Relaxed structures: F-43m AlP(100) on Pnma LaInO3(100)

6 cells of AlP(100) on 2 of LaInO3(100), with [010] along [001]; the film is strained by +4.8% and +0.4% in the plane and −2.4% along its normal. The learned potential PET-MAD placed the film on the substrate, for up to three pairs of terminations. DFT then relaxed up to 6 Å on each side of the interface, with the rest of the substrate held and the rest of the film rigid, and the same atoms of each slab alone.

The interface (42 Al, 28 In, 28 La, 84 O and 42 P atoms), relaxed in r2SCAN+rVV10:
224
Lattice="5.7234 0 0 0 16.4536 0 0 0 51.2" pbc="T T F"
O 3.78 0.142 6.691
O 3.778 3.973 6.689
O 3.78 8.369 6.691
O 3.778 12.199 6.689
O 0.653 2.057 7.284
La 3.011 6.172 7.35
O 0.653 10.284 7.284
La 3.011 14.399 7.35
In 5.638 0.11 7.632
In 5.637 4.004 7.631
In 5.638 8.337 7.632
In 5.637 12.231 7.631
O 5.314 6.168 7.725
O 5.314 14.395 7.725
La 2.931 2.059 7.755
La 2.931 10.286 7.755
O 1.694 4.598 8.697
O 1.693 7.744 8.698
O 1.694 12.825 8.697
O 1.693 15.971 8.698
O 4.659 0.428 9.485
O 4.656 3.676 9.481
O 4.659 8.655 9.485
O 4.656 11.902 9.481
O 2.215 2.056 10.217
La 0.122 6.171 10.178
O 2.215 10.283 10.217
La 0.122 14.398 10.178
In 2.838 0.021 10.516
In 2.838 4.093 10.517
In 2.838 8.248 10.516
In 2.838 12.319 10.517
O 3.464 6.17 10.687
O 3.464 14.396 10.687
La 5.637 2.055 10.892
La 5.637 10.282 10.892
O 1.121 4.61 11.717
O 1.121 7.731 11.717
O 1.121 12.836 11.717
O 1.121 15.957 11.717
O 3.982 0.496 12.329
O 3.982 3.617 12.329
O 3.982 8.723 12.329
O 3.982 11.844 12.329
O 0.654 2.057 13.238
La 2.772 6.17 13.19
O 0.654 10.284 13.238
La 2.772 14.397 13.19
In 0 0 13.508
In 0 4.113 13.508
In 0 8.227 13.508
In 0 12.34 13.508
La 2.951 2.057 13.826
O 5.069 6.17 13.779
La 2.951 10.284 13.826
O 5.069 14.397 13.779
O 1.741 4.61 14.687
O 1.741 7.731 14.687
O 1.741 12.836 14.687
O 1.741 15.957 14.687
O 4.603 0.496 15.299
O 4.603 3.617 15.299
O 4.603 8.723 15.299
O 4.603 11.844 15.299
O 2.208 2.057 16.208
La 0.089 6.17 16.16
O 2.208 10.284 16.208
La 0.089 14.397 16.16
In 2.862 0 16.479
In 2.862 4.113 16.479
In 2.862 8.227 16.479
In 2.862 12.34 16.479
O 3.516 6.17 16.749
O 3.516 14.397 16.749
La 5.634 2.057 16.797
La 5.634 10.284 16.797
O 1.121 4.61 17.658
O 1.121 7.731 17.658
O 1.121 12.836 17.658
O 1.121 15.957 17.658
O 3.982 0.496 18.27
O 3.982 3.617 18.27
O 3.982 8.723 18.27
O 3.982 11.844 18.27
La 2.772 6.17 19.131
La 2.772 14.397 19.131
O 0.654 2.057 19.178
O 0.654 10.284 19.178
In 0 0 19.449
In 0 4.113 19.449
In 0 8.227 19.449
In 0 12.34 19.449
O 5.069 6.17 19.719
O 5.069 14.397 19.719
La 2.951 2.057 19.767
La 2.951 10.284 19.767
O 1.741 4.61 20.628
O 1.741 7.731 20.628
O 1.741 12.836 20.628
O 1.741 15.957 20.628
O 4.573 0.569 21.188
O 4.569 3.683 21.247
O 4.635 11.79 21.234
O 4.629 8.685 21.301
O 2.25 2.092 22.113
La 0.075 6.247 22.136
La 0.088 14.278 22.143
In 2.857 0.045 22.323
O 2.263 10.254 22.273
In 2.901 12.311 22.351
O 3.461 14.413 22.397
In 2.847 4.129 22.465
In 2.881 8.209 22.471
La 5.69 2.101 22.599
O 3.468 6.164 22.819
La 5.644 10.306 22.893
O 1.04 16.056 23.335
O 0.974 4.508 23.433
O 1.141 7.843 23.704
O 1.244 12.66 23.651
O 4.108 11.938 24.173
O 3.763 0.45 24.292
O 4.092 8.786 24.3
O 3.816 3.528 24.375
La 2.82 14.428 24.724
O 5.107 14.376 24.939
O 0.549 1.97 24.974
In 5.627 16.376 25.108
In 5.644 4.077 25.223
La 2.836 6.192 25.236
O 5.116 6.128 25.447
O 0.457 10.421 25.429
La 2.822 10.488 25.414
In 0.025 8.178 25.601
In 0.061 12.556 25.74
La 2.694 1.835 25.855
O 1.529 15.949 26.229
O 1.731 4.212 26.259
O 2.137 8.207 26.405
O 2.072 13.223 26.48
Al 1.63 14.686 27.526
Al 1.411 4.215 27.982
Al 1.788 8.84 28.011
P 5.587 2.567 28.348
P 2.947 10.751 28.437
P 5.586 13.409 28.373
P 5.51 7.871 28.453
P 3.052 16.301 28.494
P 3.052 5.594 28.641
Al 1.424 1.108 29.723
Al 1.38 12.087 29.706
Al 4.295 9.404 29.836
Al 4.279 14.842 29.81
Al 4.271 3.928 29.851
Al 1.367 6.626 29.929
P 2.816 2.515 31.112
P 5.713 10.77 31.148
P 2.807 13.464 31.102
P 0.014 16.216 31.122
P 5.686 5.256 31.232
P 2.809 8.068 31.185
Al 4.275 1.136 32.449
Al 1.427 3.875 32.5
Al 4.239 6.659 32.501
Al 1.386 9.417 32.509
Al 4.25 12.135 32.465
Al 1.425 14.853 32.469
P 5.695 2.528 33.817
P 2.834 5.271 33.817
P 5.695 8.013 33.817
P 2.834 10.755 33.817
P 5.695 13.497 33.817
P 2.834 16.239 33.817
Al 1.403 1.157 35.15
Al 4.264 3.899 35.15
Al 1.403 6.642 35.15
Al 4.264 9.384 35.15
Al 1.403 12.126 35.15
Al 4.264 14.868 35.15
P 2.834 2.528 36.483
P 5.695 5.271 36.483
P 2.834 8.013 36.483
P 5.695 10.755 36.483
P 2.834 13.497 36.483
P 5.695 16.239 36.483
Al 4.264 1.157 37.816
Al 1.403 3.899 37.816
Al 4.264 6.642 37.816
Al 1.403 9.384 37.816
Al 4.264 12.126 37.816
Al 1.403 14.868 37.816
P 5.695 2.528 39.149
P 2.834 5.271 39.149
P 5.695 8.013 39.149
P 2.834 10.755 39.149
P 5.695 13.497 39.149
P 2.834 16.239 39.149
Al 1.405 1.159 40.468
Al 4.265 3.902 40.49
Al 1.405 6.644 40.468
Al 4.265 9.387 40.49
Al 1.405 12.128 40.468
Al 4.265 14.871 40.49
P 2.823 2.516 41.808
P 5.707 5.29 41.81
P 2.823 8.001 41.808
P 5.707 10.774 41.81
P 2.823 13.485 41.808
P 5.707 16.259 41.81
Al 4.263 1.161 43.179
Al 1.404 3.9 43.158
Al 4.263 6.646 43.179
Al 1.404 9.384 43.158
Al 4.263 12.13 43.179
Al 1.404 14.869 43.158
Al 1.394 1.152 44.407
Al 1.394 6.636 44.407
Al 1.394 12.121 44.407
P 5.557 2.686 44.537
P 2.971 5.119 44.534
P 5.557 8.171 44.537
P 2.971 10.604 44.534
P 5.557 13.655 44.537
P 2.971 16.088 44.534

The strained slab of F-43m AlP(100) alone (42 Al and 42 P atoms), relaxed in r2SCAN+rVV10:
84
Lattice="5.7234 0 0 0 16.4536 0 0 0 30.24" pbc="T T F"
P 5.55 2.369 7.052
Al 1.402 3.899 7.107
P 2.976 5.432 7.051
P 5.549 7.853 7.052
Al 1.401 9.384 7.104
P 2.974 10.917 7.051
P 5.549 13.338 7.052
Al 1.402 14.868 7.111
P 2.975 16.401 7.051
Al 1.401 1.158 8.444
Al 4.263 3.901 8.42
Al 1.401 6.643 8.444
Al 4.262 9.386 8.42
Al 1.399 12.126 8.444
Al 4.262 14.87 8.42
P 2.827 2.541 9.791
P 5.698 5.261 9.79
P 2.827 8.025 9.79
P 5.697 10.745 9.791
P 2.826 13.509 9.79
P 5.698 16.23 9.79
Al 4.262 1.158 11.115
Al 1.4 3.901 11.131
Al 4.262 6.643 11.115
Al 1.4 9.385 11.131
Al 4.262 12.127 11.115
Al 1.4 14.87 11.131
P 5.694 2.529 12.456
P 2.832 5.271 12.456
P 5.694 8.013 12.456
P 2.832 10.755 12.456
P 5.694 13.498 12.456
P 2.832 16.24 12.456
Al 1.401 1.157 13.788
Al 4.263 3.9 13.788
Al 1.401 6.642 13.788
Al 4.263 9.384 13.788
Al 1.401 12.127 13.788
Al 4.263 14.869 13.788
P 2.832 2.529 15.121
P 5.694 5.271 15.121
P 2.832 8.013 15.121
P 5.694 10.755 15.121
P 2.832 13.498 15.121
P 5.694 16.24 15.121
Al 4.263 1.157 16.454
Al 1.401 3.9 16.454
Al 4.263 6.642 16.454
Al 1.401 9.384 16.454
Al 4.263 12.127 16.454
Al 1.401 14.869 16.454
P 5.694 2.529 17.787
P 2.832 5.271 17.787
P 5.694 8.013 17.787
P 2.832 10.755 17.787
P 5.694 13.498 17.787
P 2.832 16.24 17.787
Al 1.403 1.159 19.106
Al 4.263 3.902 19.128
Al 1.403 6.644 19.106
Al 4.263 9.387 19.128
Al 1.403 12.129 19.106
Al 4.263 14.872 19.128
P 2.821 2.517 20.446
P 5.705 5.29 20.449
P 2.821 8.001 20.446
P 5.705 10.775 20.449
P 2.821 13.486 20.446
P 5.705 16.259 20.449
Al 4.262 1.162 21.817
Al 1.402 3.9 21.797
Al 4.262 6.646 21.817
Al 1.402 9.385 21.797
Al 4.262 12.131 21.817
Al 1.402 14.869 21.797
Al 1.392 1.152 23.046
Al 1.392 6.637 23.046
Al 1.392 12.121 23.046
P 5.555 2.687 23.175
P 2.969 5.12 23.172
P 5.555 8.171 23.175
P 2.969 10.604 23.172
P 5.555 13.656 23.175
P 2.969 16.089 23.172

The interface (42 Al, 28 In, 28 La, 84 O and 42 P atoms), relaxed in r2SCAN+rVV10:
224
Lattice="5.7234 0 0 0 16.4536 0 0 0 53.76" pbc="T T F"
O 3.78 0.142 7.272
O 3.778 3.973 7.271
O 3.78 8.369 7.272
O 3.778 12.199 7.271
O 0.653 2.057 7.864
La 3.011 6.172 7.931
O 0.653 10.284 7.864
La 3.011 14.399 7.931
In 5.638 0.11 8.213
In 5.637 4.004 8.212
In 5.638 8.337 8.213
In 5.637 12.231 8.212
La 2.931 2.059 8.336
O 5.314 6.168 8.306
La 2.931 10.286 8.336
O 5.314 14.395 8.306
O 1.694 4.598 9.278
O 1.693 7.744 9.279
O 1.694 12.825 9.278
O 1.693 15.971 9.279
O 4.659 0.428 10.066
O 4.656 3.676 10.062
O 4.659 8.655 10.066
O 4.656 11.902 10.062
O 2.215 2.056 10.798
La 0.122 6.171 10.759
O 2.215 10.283 10.798
La 0.122 14.398 10.759
In 2.838 0.021 11.097
In 2.838 4.093 11.098
In 2.838 8.248 11.097
In 2.838 12.319 11.098
O 3.464 6.17 11.268
O 3.464 14.396 11.268
La 5.637 2.055 11.473
La 5.637 10.282 11.473
O 1.121 4.61 12.298
O 1.121 7.731 12.298
O 1.121 12.836 12.298
O 1.121 15.957 12.298
O 3.982 0.496 12.91
O 3.982 3.617 12.91
O 3.982 8.723 12.91
O 3.982 11.844 12.91
O 0.654 2.057 13.819
La 2.772 6.17 13.771
O 0.654 10.284 13.819
La 2.772 14.397 13.771
In 0 0 14.089
In 0 4.113 14.089
In 0 8.227 14.089
In 0 12.34 14.089
La 2.951 2.057 14.407
O 5.069 6.17 14.36
La 2.951 10.284 14.407
O 5.069 14.397 14.36
O 1.741 4.61 15.268
O 1.741 7.731 15.268
O 1.741 12.836 15.268
O 1.741 15.957 15.268
O 4.603 0.496 15.88
O 4.603 3.617 15.88
O 4.603 8.723 15.88
O 4.603 11.844 15.88
La 0.089 6.17 16.741
La 0.089 14.397 16.741
O 2.208 2.057 16.789
O 2.208 10.284 16.789
In 2.862 0 17.059
In 2.862 4.113 17.059
In 2.862 8.227 17.059
In 2.862 12.34 17.059
O 3.516 6.17 17.33
O 3.516 14.397 17.33
La 5.634 2.057 17.378
La 5.634 10.284 17.378
O 1.121 4.61 18.239
O 1.121 7.731 18.239
O 1.121 12.836 18.239
O 1.121 15.957 18.239
O 3.982 0.496 18.851
O 3.982 3.617 18.851
O 3.982 8.723 18.851
O 3.982 11.844 18.851
La 2.772 6.17 19.712
La 2.772 14.397 19.712
O 0.654 2.057 19.759
O 0.654 10.284 19.759
In 0 0 20.03
In 0 4.113 20.03
In 0 8.227 20.03
In 0 12.34 20.03
La 2.951 2.057 20.348
O 5.069 6.17 20.3
La 2.951 10.284 20.348
O 5.069 14.397 20.3
O 1.741 4.61 21.209
O 1.741 7.731 21.209
O 1.741 12.836 21.209
O 1.741 15.957 21.209
O 4.561 0.505 21.775
O 4.592 3.706 21.846
O 4.611 8.598 21.832
O 4.609 11.842 21.766
O 2.263 2.092 22.68
La 0.072 6.205 22.666
O 2.298 10.267 22.698
La 0.09 14.348 22.732
In 2.912 12.345 22.968
In 2.849 16.451 22.972
La 5.672 2.044 23.131
In 2.838 4.122 23.052
In 2.891 8.229 23.079
La 5.66 10.244 23.232
O 3.513 14.42 23.189
O 3.517 6.143 23.398
O 1.051 16.047 24.046
O 1.036 4.64 24.262
O 1.175 7.629 24.294
O 1.338 12.902 24.304
O 4.203 11.831 24.615
O 3.829 0.474 24.844
O 4.197 8.823 24.753
O 3.848 3.561 24.945
O 0.738 2.019 25.313
O 0.939 10.263 25.36
La 2.847 14.444 25.642
La 2.592 6.126 25.688
O 5.166 14.435 25.814
In 5.685 16.432 25.844
In 0.066 12.418 25.949
In 5.679 3.879 26.001
In 0.22 8.478 26.13
La 3.033 10.441 26.175
La 2.755 1.953 26.301
O 4.653 5.62 26.716
O 2.556 8.078 27.022
O 1.787 16.069 27.174
O 1.589 4.422 27.329
O 3.03 12.855 27.274
P 5.161 6.768 27.848
P 5.296 1.568 27.879
P 5.461 11.107 28.008
Al 3.208 8.162 28.719
Al 0.965 16.257 28.732
Al 1.01 5.204 28.826
Al 3.942 12.749 28.769
Al 1.418 10.136 29.371
Al 4.116 2.14 29.682
P 5.303 14.614 29.945
P 2.422 6.419 30.233
P 5.223 9.023 30.312
P 2.329 0.911 30.37
P 5.399 3.887 30.398
P 2.523 11.926 30.451
Al 0.991 13.327 31.526
Al 3.926 15.898 31.517
Al 3.863 5.187 31.649
Al 0.966 7.758 31.611
Al 1.013 2.379 31.723
Al 3.953 10.493 31.676
P 5.273 0.92 32.907
P 2.442 14.667 32.918
P 2.49 3.724 32.967
P 5.312 6.434 33.02
P 2.435 9.138 32.955
P 5.347 11.956 32.955
Al 3.884 2.322 34.288
Al 1.023 5.064 34.288
Al 3.884 7.807 34.288
Al 1.023 10.549 34.288
Al 3.884 13.291 34.288
Al 1.023 16.034 34.288
P 2.454 0.951 35.621
P 5.315 3.693 35.621
P 2.454 6.436 35.621
P 5.315 9.178 35.621
P 2.454 11.92 35.621
P 5.315 14.662 35.621
Al 1.023 2.322 36.954
Al 3.884 5.064 36.954
Al 1.023 7.807 36.954
Al 3.884 10.549 36.954
Al 1.023 13.291 36.954
Al 3.884 16.034 36.954
P 5.315 0.951 38.287
P 2.454 3.693 38.287
P 5.315 6.436 38.287
P 2.454 9.178 38.287
P 5.315 11.92 38.287
P 2.454 14.662 38.287
Al 3.884 2.322 39.62
Al 1.023 5.064 39.62
Al 3.884 7.807 39.62
Al 1.023 10.549 39.62
Al 3.884 13.291 39.62
Al 1.023 16.034 39.62
P 2.453 0.95 40.925
P 2.453 6.435 40.925
P 2.453 11.919 40.925
P 5.314 3.697 40.971
P 5.314 9.181 40.971
P 5.314 14.666 40.971
Al 1.054 2.306 42.27
Al 3.854 5.089 42.276
Al 1.054 7.79 42.27
Al 3.854 10.573 42.276
Al 1.054 13.275 42.27
Al 3.854 16.058 42.276
P 5.317 0.957 43.596
P 2.453 3.692 43.642
P 5.317 6.441 43.596
P 2.453 9.177 43.642
P 5.317 11.926 43.596
P 2.453 14.662 43.642
Al 4.266 2.692 44.842
Al 0.647 4.701 44.841
Al 4.266 8.177 44.842
Al 0.647 10.186 44.841
Al 4.266 13.661 44.842
Al 0.647 15.67 44.841
P 5.286 3.732 46.52
P 5.286 9.216 46.52
P 5.286 14.701 46.52

The strained slab of F-43m AlP(100) alone (42 Al and 42 P atoms), relaxed in r2SCAN+rVV10:
84
Lattice="5.7234 0 0 0 16.4536 0 0 0 33.6" pbc="T T F"
P 5.309 0.913 7.235
P 5.31 6.398 7.235
P 5.308 11.882 7.235
Al 4.271 1.937 8.888
Al 0.653 5.401 8.886
Al 4.271 7.421 8.887
Al 0.652 10.886 8.886
Al 4.27 12.906 8.887
Al 0.652 16.37 8.887
P 2.46 0.928 10.093
P 5.326 3.668 10.144
P 2.461 6.412 10.093
P 5.325 9.152 10.144
P 2.46 11.897 10.093
P 5.325 14.636 10.144
Al 1.052 2.308 11.472
Al 3.871 5.028 11.468
Al 1.052 7.792 11.471
Al 3.87 10.513 11.468
Al 1.052 13.277 11.472
Al 3.87 15.997 11.468
P 5.323 0.924 12.792
P 2.462 3.668 12.813
P 5.323 6.409 12.792
P 2.462 9.152 12.813
P 5.323 11.893 12.792
P 2.462 14.637 12.813
Al 3.892 2.296 14.134
Al 1.031 5.038 14.134
Al 3.892 7.781 14.134
Al 1.031 10.523 14.134
Al 3.892 13.265 14.134
Al 1.031 16.007 14.134
P 2.462 0.925 15.467
P 5.323 3.667 15.467
P 2.462 6.41 15.467
P 5.323 9.152 15.467
P 2.462 11.894 15.467
P 5.323 14.636 15.467
Al 1.031 2.296 16.8
Al 3.892 5.038 16.8
Al 1.031 7.781 16.8
Al 3.892 10.523 16.8
Al 1.031 13.265 16.8
Al 3.892 16.007 16.8
P 5.323 0.925 18.133
P 2.462 3.667 18.133
P 5.323 6.41 18.133
P 2.462 9.152 18.133
P 5.323 11.894 18.133
P 2.462 14.636 18.133
Al 3.892 2.296 19.466
Al 1.031 5.038 19.466
Al 3.892 7.781 19.466
Al 1.031 10.523 19.466
Al 3.892 13.265 19.466
Al 1.031 16.007 19.466
P 2.461 0.924 20.77
P 5.322 3.67 20.817
P 2.461 6.409 20.77
P 5.322 9.155 20.817
P 2.461 11.893 20.77
P 5.322 14.64 20.817
Al 1.062 2.279 22.116
Al 3.862 5.063 22.122
Al 1.062 7.764 22.116
Al 3.862 10.547 22.122
Al 1.062 13.248 22.116
Al 3.862 16.032 22.122
P 5.325 0.931 23.442
P 5.325 6.415 23.442
P 5.325 11.9 23.442
P 2.461 3.666 23.488
P 2.461 9.151 23.488
P 2.461 14.636 23.488
Al 4.274 2.666 24.687
Al 0.655 4.675 24.687
Al 4.274 8.15 24.687
Al 0.655 10.159 24.687
Al 4.274 13.635 24.687
Al 0.655 15.644 24.687
P 5.294 3.706 26.366
P 5.294 9.19 26.366
P 5.294 14.675 26.366
